Relaxed structures from a DFT study of Zr on B's site at the coherent twin boundary on (111) in BN (F-43m)

They can include metastable forms and reference structures, such as a clean host or a free molecule. Learned potentials proposed many of the starting structures, and made any amorphous part.

A guest at one site (B191N192Zr, charge +1), relaxed in r2SCAN:
384
Lattice="7.6573 -4.4209 0 0 8.8419 0 0 0 33.382" pbc="T T T"
N 6.38 -2.21 1.521
N 0.002 0.001 1.518
N 2.552 0 1.521
N 5.103 0.001 1.518
N 1.277 2.21 1.521
N 3.828 2.21 1.521
N 6.382 2.211 1.521
N -0.001 4.421 1.521
N 2.552 4.418 1.518
N 5.106 4.421 1.521
N 1.276 6.63 1.521
N 3.829 6.63 1.521
B 5.105 -2.948 2.033
B 1.276 -0.737 2.03
B 3.829 -0.737 2.03
B 6.377 -0.735 2.028
B 0 1.473 2.03
B 2.552 1.473 2.031
B 5.105 1.473 2.03
B 1.276 3.684 2.03
B 3.829 3.684 2.03
B 6.386 3.686 2.028
B 0 5.894 2.033
B 2.552 5.889 2.028
N 5.105 -2.948 3.608
N 1.278 -0.738 3.602
N 3.827 -0.738 3.602
N 6.371 -0.732 3.596
N 0 1.475 3.602
N 2.552 1.473 3.608
N 5.105 1.475 3.602
N 1.274 3.683 3.602
N 3.831 3.683 3.602
N 6.391 3.689 3.596
N 0 5.894 3.608
N 2.552 5.883 3.596
B 6.385 -3.681 4.115
B 5.1 -1.472 4.115
B 7.641 -1.464 4.098
B 1.276 0.736 4.112
B 3.829 0.736 4.112
B 6.377 0.74 4.115
B 2.552 2.948 4.112
B 5.121 2.957 4.098
B 1.275 5.152 4.115
B 3.83 5.152 4.115
B 2.552 7.349 4.098
B 0.005 7.369 4.115
N 7.622 -1.454 5.65
N 5.14 2.967 5.65
N 2.552 7.327 5.65
N 6.387 -3.676 5.695
N 5.094 -1.473 5.695
N 1.274 0.735 5.699
N 3.831 0.735 5.699
N 6.375 0.745 5.695
N 2.552 2.95 5.699
N 1.272 5.148 5.695
N 3.833 5.148 5.695
N 0.011 7.369 5.695
B 6.361 -2.201 6.204
B 2.552 -0.069 6.158
B 0.002 0.001 6.213
B 5.103 0.001 6.213
B 7.639 0.012 6.204
B 1.217 2.245 6.158
B 3.888 2.245 6.158
B 6.401 2.22 6.204
B 2.552 4.419 6.213
B 5.123 4.433 6.204
B 1.275 6.609 6.204
B 3.83 6.609 6.204
N 2.552 -0.309 7.677
N 1.009 2.365 7.677
N 4.096 2.365 7.677
N 6.326 -2.194 7.794
N 0.014 0.008 7.793
N 5.091 0.008 7.793
N 7.616 0.039 7.794
N 6.436 2.227 7.794
N 2.552 4.405 7.793
N 5.147 4.46 7.794
N 1.263 6.576 7.794
N 3.842 6.576 7.794
B 5.105 -2.948 8.325
B 7.571 -2.915 8.308
B 3.844 -0.828 8.308
B 6.36 -0.725 8.329
B 5.191 1.506 8.308
B 1.205 3.742 8.308
B 3.9 3.742 8.308
B 6.402 3.696 8.329
B 0 5.894 8.326
B 2.552 5.87 8.329
B 1.261 8.014 8.308
Zr 2.552 1.473 8.386
N 5.105 -2.948 9.915
N 1.284 -0.738 9.913
N 3.821 -0.738 9.913
N 6.374 -0.733 9.91
N 0.003 1.48 9.913
N 5.102 1.48 9.913
N 1.272 3.678 9.913
N 3.833 3.678 9.913
N 6.388 3.688 9.91
N 0 5.894 9.915
N 2.552 5.886 9.91
N 2.552 1.473 10.285
B 0 0 10.445
B 5.105 0 10.445
B 2.552 4.42 10.445
B 6.373 -2.204 10.451
B 7.647 0.003 10.451
B 6.389 2.217 10.451
B 5.115 4.424 10.451
B 1.278 6.621 10.451
B 3.827 6.621 10.451
B 2.552 -0.041 10.55
B 1.241 2.23 10.55
B 3.864 2.23 10.55
N 6.377 -2.207 12.008
N 0.003 0.002 12.005
N 5.102 0.002 12.005
N 7.652 0.001 12.008
N 6.385 2.214 12.008
N 2.552 4.417 12.005
N 5.111 4.422 12.008
N 1.278 6.625 12.008
N 3.827 6.625 12.008
N 2.552 -0.037 12.071
N 1.245 2.228 12.071
N 3.86 2.228 12.071
B 6.382 -3.681 12.537
B 5.101 -1.475 12.537
B 6.38 0.74 12.537
B 1.273 5.155 12.537
B 3.831 5.155 12.537
B 0.004 7.367 12.537
B 7.639 -1.464 12.567
B 1.267 0.731 12.569
B 3.838 0.731 12.569
B 2.552 2.958 12.569
B 5.123 2.957 12.566
B 2.552 7.347 12.567
N 6.383 -3.682 14.092
N 5.102 -1.473 14.092
N 7.646 -1.468 14.108
N 1.273 0.735 14.107
N 3.832 0.735 14.107
N 6.379 0.739 14.092
N 2.552 2.951 14.107
N 5.116 2.953 14.108
N 1.275 5.155 14.092
N 3.83 5.155 14.092
N 0.003 7.368 14.092
N 2.552 7.355 14.108
B 5.105 -2.948 14.619
B 7.653 -2.945 14.629
B 3.829 -0.742 14.629
B 6.376 -0.734 14.627
B 2.552 1.473 14.63
B 5.109 1.476 14.629
B 1.272 3.687 14.629
B 3.833 3.687 14.629
B 6.386 3.687 14.627
B 0 5.894 14.619
B 2.552 5.888 14.627
B 1.276 8.1 14.629
N 5.105 -2.948 16.172
N 7.656 -2.947 16.177
N 3.829 -0.739 16.177
N 6.378 -0.735 16.176
N 2.552 1.473 16.177
N 5.106 1.474 16.177
N 1.275 3.685 16.177
N 3.83 3.685 16.177
N 6.385 3.686 16.176
N 0 5.894 16.172
N 2.552 5.89 16.176
N 1.276 8.103 16.177
B 6.38 -2.21 16.701
B 0.001 0 16.703
B 2.552 -0.001 16.702
B 5.104 0 16.703
B 7.656 0.001 16.701
B 1.275 2.211 16.702
B 3.83 2.211 16.702
B 6.383 2.211 16.701
B 2.552 4.42 16.703
B 5.106 4.422 16.701
B 1.276 6.629 16.701
B 3.829 6.629 16.701
N 6.38 -2.21 18.252
N 0.001 0 18.254
N 2.552 -0.001 18.253
N 5.104 0 18.254
N 1.276 2.21 18.253
N 3.829 2.21 18.253
N 6.382 2.211 18.252
N -0.001 4.421 18.252
N 2.552 4.42 18.254
N 5.106 4.421 18.252
N 1.276 6.63 18.252
N 3.829 6.63 18.252
B 6.381 -3.684 18.777
B 2.552 -1.475 18.776
B 5.105 -1.474 18.777
B 1.276 0.737 18.777
B 3.829 0.737 18.777
B 6.381 0.737 18.777
B 0 2.947 18.776
B 2.552 2.947 18.777
B 5.105 2.947 18.776
B 1.276 5.157 18.777
B 3.829 5.157 18.777
B 0 7.368 18.777
N 6.381 -3.684 20.33
N 2.552 -1.474 20.33
N 5.105 -1.474 20.33
N 1.276 0.737 20.33
N 3.829 0.737 20.33
N 6.381 0.737 20.33
N 0 2.947 20.33
N 2.552 2.947 20.33
N 5.105 2.947 20.33
N 1.276 5.157 20.33
N 3.829 5.157 20.33
N 0 7.368 20.33
B 5.105 -2.948 20.852
B 1.276 -0.737 20.852
B 3.829 -0.737 20.852
B 6.381 -0.737 20.852
B 0 1.473 20.852
B 2.552 1.473 20.852
B 5.105 1.473 20.852
B 1.276 3.684 20.852
B 3.829 3.684 20.852
B 6.381 3.684 20.852
B 0 5.894 20.852
B 2.552 5.894 20.852
N 5.105 -2.948 22.408
N 1.276 -0.737 22.408
N 3.829 -0.737 22.408
N 6.381 -0.737 22.408
N 0 1.473 22.408
N 2.552 1.473 22.408
N 5.105 1.473 22.408
N 1.276 3.684 22.408
N 3.829 3.684 22.408
N 6.381 3.684 22.408
N 0 5.894 22.408
N 2.552 5.894 22.408
B 3.829 -2.211 22.928
B 6.381 -2.211 22.928
B 0 0 22.928
B 2.552 0 22.928
B 5.105 0 22.928
B 1.276 2.21 22.928
B 3.829 2.21 22.928
B 6.381 2.21 22.928
B 0 4.421 22.928
B 2.552 4.421 22.928
B 5.105 4.421 22.928
B 1.276 6.631 22.928
N 3.829 -2.211 24.485
N 6.381 -2.211 24.485
N 0 0 24.485
N 2.552 0 24.485
N 5.105 0 24.485
N 1.276 2.21 24.485
N 3.829 2.21 24.485
N 6.381 2.21 24.485
N 0 4.421 24.485
N 2.552 4.421 24.485
N 5.105 4.421 24.485
N 1.276 6.631 24.485
B 6.381 -3.684 25.008
B 2.552 -1.474 25.008
B 5.105 -1.474 25.008
B 1.276 0.736 25.008
B 3.829 0.736 25.008
B 6.381 0.737 25.008
B 0 2.947 25.008
B 2.552 2.947 25.008
B 5.105 2.947 25.008
B 1.276 5.157 25.008
B 3.829 5.157 25.008
B 0 7.368 25.008
N 6.381 -3.684 26.581
N 2.552 -1.474 26.581
N 5.105 -1.474 26.581
N 1.276 0.736 26.581
N 3.829 0.736 26.581
N 6.381 0.737 26.581
N 0 2.947 26.581
N 2.552 2.947 26.581
N 5.105 2.947 26.581
N 1.276 5.157 26.581
N 3.829 5.157 26.581
N 0 7.368 26.581
B 3.829 -2.211 27.1
B 6.381 -2.211 27.1
B 0 0 27.1
B 2.552 0 27.1
B 5.105 0 27.1
B 1.276 2.21 27.1
B 3.829 2.21 27.1
B 6.381 2.21 27.1
B 0 4.421 27.1
B 2.552 4.421 27.1
B 5.105 4.421 27.1
B 1.276 6.631 27.1
N 3.829 -2.211 28.661
N 6.381 -2.211 28.661
N 0 0 28.661
N 2.552 0 28.661
N 5.105 0 28.661
N 1.276 2.21 28.661
N 3.829 2.21 28.661
N 6.381 2.21 28.661
N 0 4.421 28.661
N 2.552 4.421 28.661
N 5.105 4.421 28.661
N 1.276 6.631 28.661
B 5.105 -2.948 29.177
B 1.276 -0.737 29.177
B 3.829 -0.737 29.177
B 6.381 -0.737 29.177
B 0 1.473 29.177
B 2.552 1.473 29.176
B 5.105 1.473 29.177
B 1.276 3.684 29.177
B 3.829 3.684 29.177
B 6.381 3.684 29.177
B 0 5.894 29.177
B 2.552 5.894 29.177
N 5.105 -2.948 30.741
N 1.276 -0.737 30.741
N 3.829 -0.737 30.741
N 6.381 -0.737 30.741
N 0 1.473 30.741
N 2.552 1.473 30.741
N 5.105 1.473 30.741
N 1.276 3.684 30.741
N 3.829 3.684 30.741
N 6.381 3.684 30.741
N 0 5.894 30.741
N 2.552 5.894 30.741
B 6.381 -3.684 31.255
B 2.552 -1.474 31.255
B 5.105 -1.474 31.255
B 1.276 0.737 31.254
B 3.828 0.737 31.254
B 6.381 0.737 31.255
B 0 2.947 31.255
B 2.552 2.947 31.254
B 5.105 2.947 31.255
B 1.276 5.157 31.255
B 3.829 5.157 31.255
B 0 7.368 31.255
N 6.381 -3.684 32.821
N 2.552 -1.474 32.822
N 5.105 -1.474 32.821
N 1.277 0.737 32.821
N 3.828 0.737 32.821
N 6.381 0.737 32.821
N 0 2.947 32.822
N 2.552 2.946 32.821
N 5.105 2.947 32.822
N 1.276 5.157 32.821
N 3.829 5.157 32.821
N 0 7.368 32.821
B 3.829 -2.211 33.334
B 6.381 -2.211 33.334
B 0.001 0 33.332
B 2.552 0 33.333
B 5.104 0 33.332
B 1.276 2.21 33.333
B 3.828 2.21 33.333
B 6.381 2.21 33.334
B 0 4.421 33.334
B 2.552 4.42 33.332
B 5.105 4.421 33.334
B 1.276 6.631 33.334

A guest at one site (B191N192Zr, charge +1), relaxed in r2SCAN:
384
Lattice="7.6573 -4.4209 0 0 8.8419 0 0 0 33.382" pbc="T T T"
N 3.829 -2.211 1.528
N 6.381 -2.211 1.528
N 0 0 1.529
N 2.552 0 1.528
N 5.105 0 1.527
N 1.276 2.21 1.528
N 3.828 2.21 1.528
N 6.381 2.211 1.528
N 0 4.421 1.528
N 2.552 4.421 1.527
N 5.105 4.421 1.528
N 1.276 6.632 1.528
B 5.106 -2.948 2.04
B 1.276 -0.737 2.04
B 3.829 -0.737 2.039
B 6.381 -0.737 2.039
B 0 1.473 2.04
B 2.551 1.473 2.04
B 5.105 1.474 2.039
B 1.276 3.684 2.039
B 3.829 3.684 2.039
B 6.381 3.684 2.04
B 0 5.896 2.04
B 2.552 5.895 2.039
N 5.106 -2.948 3.611
N 1.276 -0.737 3.613
N 3.828 -0.737 3.607
N 6.381 -0.737 3.607
N 0 1.473 3.613
N 2.551 1.473 3.611
N 5.105 1.474 3.607
N 1.276 3.684 3.607
N 3.829 3.684 3.607
N 6.382 3.684 3.613
N 0 5.896 3.611
N 2.552 5.895 3.607
B 6.383 -3.685 4.124
B 2.553 -1.474 4.119
B 5.103 -1.473 4.117
B 1.274 0.736 4.124
B 3.83 0.738 4.117
B 6.381 0.735 4.117
B 0 2.948 4.119
B 2.554 2.948 4.117
B 5.104 2.947 4.119
B 1.276 5.156 4.117
B 3.827 5.159 4.117
B 0 7.37 4.124
N 6.382 -3.685 5.705
N 2.554 -1.475 5.69
N 5.102 -1.472 5.687
N 1.275 0.736 5.705
N 3.832 0.739 5.687
N 6.381 0.733 5.687
N 0 2.95 5.69
N 2.556 2.949 5.687
N 5.103 2.946 5.69
N 1.276 5.154 5.687
N 3.825 5.16 5.687
N 0 7.37 5.705
B 3.829 -2.211 6.202
B 6.374 -2.202 6.196
B 0 0 6.219
B 2.563 0.001 6.196
B 5.105 0 6.198
B 1.283 2.219 6.196
B 3.829 2.21 6.202
B 6.377 2.2 6.196
B 0 4.421 6.202
B 2.552 4.421 6.198
B 5.094 4.422 6.196
B 1.28 6.621 6.196
N 3.833 -2.213 7.783
N 6.367 -2.189 7.758
N 2.578 0.001 7.758
N 5.105 0 7.774
N 1.29 2.232 7.758
N 3.824 2.208 7.783
N 6.37 2.188 7.758
N 0 4.426 7.783
N 2.552 4.421 7.774
N 5.08 4.422 7.758
N 1.288 6.609 7.758
N 0 0 7.859
B 5.105 -2.947 8.293
B 1.364 -0.787 8.261
B 3.852 -0.742 8.3
B 6.374 -0.714 8.3
B 2.552 1.474 8.293
B 5.089 1.456 8.3
B 0 1.575 8.261
B 6.293 3.633 8.261
B 1.284 3.707 8.3
B 3.805 3.679 8.3
B 0 5.895 8.293
B 2.568 5.877 8.3
N 1.577 -0.911 9.775
N 0 1.822 9.775
N 6.08 3.51 9.775
N 5.124 -2.958 9.886
N 3.891 -0.751 9.9
N 6.362 -0.676 9.9
N 5.061 1.426 9.9
N 2.534 1.463 9.886
N 1.295 3.745 9.9
N 3.766 3.67 9.9
N 2.596 5.847 9.9
N 0 5.916 9.886
B 3.85 -2.223 10.428
B 6.358 -2.116 10.415
Zr 0 0 10.38
B 2.646 -0.028 10.415
B 5.105 0 10.435
B 6.31 2.143 10.415
B 3.807 2.198 10.428
B 1.299 2.305 10.415
B 0 4.446 10.428
B 2.552 4.421 10.435
B 5.011 4.393 10.415
B 1.347 6.564 10.415
N 3.835 -2.214 11.995
N 6.387 -2.207 11.996
N 2.553 -0.007 11.996
N 5.105 0 12.005
N 1.27 2.214 11.996
N 3.822 2.206 11.995
N 6.375 2.213 11.996
N 0 4.429 11.995
N 2.552 4.421 12.005
N 5.104 4.414 11.996
N 1.282 6.634 11.996
N 0 0 12.315
B 2.559 -1.478 12.531
B 5.102 -1.471 12.535
B 3.833 0.738 12.535
B 6.38 0.732 12.535
B 5.098 2.943 12.531
B 0 2.955 12.531
B 2.556 2.95 12.535
B 1.277 5.153 12.535
B 3.824 5.159 12.534
B 6.357 -3.67 12.612
B 1.3 0.751 12.612
B 0 7.341 12.612
N 6.354 -3.668 14.139
N 2.553 -1.474 14.089
N 5.102 -1.473 14.091
N 3.831 0.739 14.091
N 6.382 0.734 14.091
N 1.304 0.753 14.139
N 0 2.948 14.089
N 2.555 2.948 14.091
N 5.104 2.947 14.089
N 1.276 5.155 14.091
N 3.826 5.16 14.091
N 0 7.336 14.139
B 5.091 -2.939 14.643
B 1.284 -0.742 14.642
B 3.829 -0.735 14.62
B 6.379 -0.738 14.62
B 0 1.483 14.642
B 2.566 1.482 14.643
B 5.107 1.472 14.62
B 1.278 3.683 14.62
B 3.828 3.686 14.62
B 6.373 3.679 14.642
B 0 5.878 14.643
B 2.551 5.893 14.62
N 5.096 -2.942 16.187
N 1.279 -0.739 16.184
N 3.828 -0.736 16.174
N 6.38 -0.738 16.174
N 0 1.477 16.184
N 2.561 1.479 16.187
N 5.106 1.474 16.174
N 1.277 3.683 16.174
N 3.829 3.685 16.174
N 6.378 3.682 16.184
N 0 5.885 16.187
N 2.551 5.895 16.174
B 3.825 -2.208 16.707
B 6.378 -2.208 16.708
B 0 0 16.708
B 2.556 0.002 16.708
B 5.105 0 16.701
B 1.279 2.213 16.708
B 3.833 2.213 16.707
B 6.381 2.206 16.708
B 0 4.416 16.707
B 2.552 4.421 16.701
B 5.101 4.422 16.708
B 1.277 6.627 16.708
N 3.826 -2.209 18.257
N 6.38 -2.21 18.258
N 0 0 18.257
N 2.554 0 18.258
N 5.105 0 18.254
N 1.277 2.211 18.258
N 3.831 2.212 18.257
N 6.381 2.209 18.258
N 0 4.418 18.257
N 2.552 4.421 18.254
N 5.104 4.421 18.258
N 1.276 6.63 18.258
B 6.38 -3.684 18.782
B 2.552 -1.473 18.784
B 5.104 -1.473 18.782
B 1.277 0.737 18.782
B 3.83 0.737 18.782
B 6.381 0.735 18.782
B 0 2.947 18.784
B 2.554 2.948 18.782
B 5.105 2.947 18.784
B 1.276 5.156 18.782
B 3.827 5.158 18.782
B 0 7.367 18.782
N 6.381 -3.684 20.334
N 2.552 -1.473 20.335
N 5.104 -1.473 20.334
N 1.276 0.737 20.334
N 3.829 0.737 20.334
N 6.381 0.736 20.334
N 0 2.947 20.335
N 2.553 2.948 20.334
N 5.105 2.947 20.335
N 1.276 5.157 20.334
N 3.828 5.158 20.334
N 0 7.368 20.334
B 5.104 -2.947 20.858
B 1.276 -0.737 20.859
B 3.829 -0.737 20.859
B 6.381 -0.737 20.859
B 0 1.473 20.859
B 2.553 1.474 20.858
B 5.105 1.474 20.859
B 1.276 3.684 20.859
B 3.829 3.684 20.859
B 6.381 3.684 20.859
B 0 5.894 20.858
B 2.552 5.894 20.859
N 5.105 -2.947 22.413
N 1.276 -0.737 22.413
N 3.829 -0.737 22.413
N 6.381 -0.737 22.413
N 0 1.473 22.413
N 2.552 1.474 22.413
N 5.105 1.474 22.413
N 1.276 3.684 22.413
N 3.829 3.684 22.413
N 6.381 3.684 22.413
N 0 5.894 22.413
N 2.552 5.894 22.413
B 3.829 -2.211 22.935
B 6.381 -2.211 22.935
B 0 0 22.935
B 2.552 0 22.935
B 5.105 0 22.935
B 1.276 2.21 22.935
B 3.829 2.21 22.935
B 6.381 2.21 22.935
B 0 4.421 22.935
B 2.552 4.421 22.935
B 5.105 4.421 22.935
B 1.276 6.631 22.935
N 3.829 -2.211 24.491
N 6.381 -2.211 24.491
N 0 0 24.491
N 2.552 0 24.491
N 5.105 0 24.491
N 1.276 2.21 24.491
N 3.829 2.21 24.491
N 6.381 2.21 24.491
N 0 4.421 24.491
N 2.552 4.421 24.491
N 5.105 4.421 24.491
N 1.276 6.631 24.491
B 6.381 -3.684 25.016
B 2.552 -1.474 25.016
B 5.105 -1.474 25.016
B 1.276 0.737 25.016
B 3.829 0.737 25.016
B 6.381 0.737 25.016
B 0 2.947 25.016
B 2.552 2.947 25.016
B 5.105 2.947 25.016
B 1.276 5.158 25.016
B 3.829 5.158 25.016
B 0 7.368 25.016
N 6.381 -3.684 26.587
N 2.552 -1.474 26.587
N 5.105 -1.474 26.587
N 1.276 0.737 26.587
N 3.829 0.737 26.587
N 6.381 0.737 26.587
N 0 2.947 26.587
N 2.552 2.947 26.587
N 5.105 2.947 26.587
N 1.276 5.158 26.587
N 3.829 5.158 26.587
N 0 7.368 26.587
B 3.829 -2.211 27.108
B 6.381 -2.211 27.108
B 0 0 27.108
B 2.552 0 27.108
B 5.105 0 27.108
B 1.276 2.21 27.108
B 3.829 2.21 27.108
B 6.381 2.21 27.108
B 0 4.421 27.108
B 2.552 4.421 27.108
B 5.105 4.421 27.108
B 1.276 6.631 27.108
N 3.829 -2.211 28.668
N 6.381 -2.211 28.668
N 0 0 28.668
N 2.552 0 28.668
N 5.105 0 28.668
N 1.276 2.21 28.668
N 3.829 2.21 28.668
N 6.381 2.21 28.668
N 0 4.421 28.668
N 2.552 4.421 28.668
N 5.105 4.421 28.668
N 1.276 6.631 28.668
B 5.105 -2.947 29.185
B 1.276 -0.737 29.185
B 3.829 -0.737 29.185
B 6.381 -0.737 29.185
B 0 1.474 29.185
B 2.552 1.474 29.185
B 5.105 1.474 29.185
B 1.276 3.684 29.185
B 3.829 3.684 29.185
B 6.381 3.684 29.185
B 0 5.895 29.185
B 2.552 5.894 29.185
N 5.105 -2.947 30.748
N 1.276 -0.737 30.748
N 3.829 -0.737 30.748
N 6.381 -0.737 30.748
N 0 1.474 30.748
N 2.552 1.474 30.748
N 5.105 1.474 30.748
N 1.276 3.684 30.748
N 3.829 3.684 30.748
N 6.381 3.684 30.748
N 0 5.895 30.748
N 2.552 5.894 30.748
B 6.381 -3.684 31.263
B 2.552 -1.474 31.263
B 5.105 -1.474 31.263
B 1.276 0.737 31.263
B 3.829 0.737 31.263
B 6.381 0.737 31.263
B 0 2.947 31.263
B 2.552 2.947 31.263
B 5.105 2.947 31.263
B 1.276 5.158 31.263
B 3.829 5.158 31.263
B 0 7.368 31.263
N 6.381 -3.684 32.829
N 2.552 -1.474 32.829
N 5.105 -1.474 32.829
N 1.276 0.737 32.829
N 3.828 0.737 32.829
N 6.381 0.737 32.829
N 0 2.947 32.829
N 2.552 2.947 32.829
N 5.105 2.947 32.829
N 1.276 5.158 32.829
N 3.829 5.158 32.829
N 0 7.368 32.829
B 3.829 -2.211 33.342
B 6.381 -2.211 33.342
B 0 0 33.342
B 2.552 0 33.342
B 5.105 0 33.342
B 1.276 2.21 33.342
B 3.828 2.21 33.342
B 6.381 2.211 33.342
B 0 4.421 33.342
B 2.552 4.421 33.342
B 5.105 4.421 33.342
B 1.276 6.632 33.342
